Relaxed crystal structures

Ca9In3O2 (C2/m), relaxed in r2SCAN:
{"group": "C2/m", "cell": {"a": 11.848, "b": 7.12, "c": 8.568, "beta": 93.56}, "sites": [["Ca", "2a", 0, 0, 0], ["Ca", "4e", 0.25, 0.25, 0], ["Ca", "4i", 0.3341, 0, 0.322], ["Ca", "8j", 0.0915, 0.2378, 0.3235], ["In", "2b", 0, 0.5, 0], ["In", "4i", 0.1645, 0, 0.663], ["O", "4i", 0.1687, 0, 0.1646]]}

La3InO (Pm-3m), relaxed in r2SCAN:
{"group": "Pm-3m", "cell": {"a": 5.086}, "sites": [["La", "3c", 0, 0.5, 0.5], ["In", "1a", 0, 0, 0], ["O", "1b", 0.5, 0.5, 0.5]]}

Ca3InO (Pm-3m), relaxed in r2SCAN:
{"group": "Pm-3m", "cell": {"a": 4.86}, "sites": [["Ca", "3c", 0, 0.5, 0.5], ["In", "1a", 0, 0, 0], ["O", "1b", 0.5, 0.5, 0.5]]}

Ba3InO (Imma), relaxed in r2SCAN:
{"group": "Imma", "cell": {"a": 7.801, "b": 10.984, "c": 7.795}, "sites": [["Ba", "4e", 0, 0.25, 0.0298], ["Ba", "8g", 0.25, 0.5149, 0.25], ["In", "4e", 0, 0.25, 0.4999], ["O", "4a", 0, 0, 0]]}

La5In3O (I4/mcm), relaxed in r2SCAN:
{"group": "I4/mcm", "cell": {"a": 8.604, "c": 15.01}, "sites": [["La", "4c", 0, 0, 0], ["La", "16l", 0.1581, 0.6581, 0.1557], ["In", "4a", 0, 0, 0.25], ["In", "8h", 0.3761, 0.8761, 0], ["O", "4b", 0, 0.5, 0.25]]}

La7In3O2 (I4/mmm), relaxed in r2SCAN:
{"group": "I4/mmm", "cell": {"a": 5.034, "c": 26.974}, "sites": [["La", "2a", 0, 0, 0], ["La", "8g", 0, 0.5, 0.0954], ["La", "4e", 0, 0, 0.1997], ["In", "2b", 0, 0, 0.5], ["In", "4e", 0, 0, 0.3217], ["O", "4e", 0, 0, 0.098]]}

Y7In3O2 (I4/mmm), relaxed in r2SCAN:
{"group": "I4/mmm", "cell": {"a": 4.704, "c": 25.731}, "sites": [["Y", "2a", 0, 0, 0], ["Y", "8g", 0, 0.5, 0.095], ["Y", "4e", 0, 0, 0.1975], ["In", "2b", 0, 0, 0.5], ["In", "4e", 0, 0, 0.3203], ["O", "4e", 0, 0, 0.0954]]}

Ce7In3O2 (I4/mmm), relaxed in r2SCAN:
{"group": "I4/mmm", "cell": {"a": 4.926, "c": 26.508}, "sites": [["Ce", "2a", 0, 0, 0], ["Ce", "8g", 0, 0.5, 0.0942], ["Ce", "4e", 0, 0, 0.1983], ["In", "2b", 0, 0, 0.5], ["In", "4e", 0, 0, 0.3219], ["O", "4e", 0, 0, 0.0972]]}

Ac3InO (Pm-3m), relaxed in revTPSS:
{"group": "Pm-3m", "cell": {"a": 5.256}, "sites": [["Ac", "3c", 0, 0.5, 0.5], ["In", "1a", 0, 0, 0], ["O", "1b", 0.5, 0.5, 0.5]]}

Yb3InO (Pm-3m), relaxed in revTPSS:
{"group": "Pm-3m", "cell": {"a": 4.741}, "sites": [["Yb", "3c", 0, 0.5, 0.5], ["In", "1a", 0, 0, 0], ["O", "1b", 0.5, 0.5, 0.5]]}
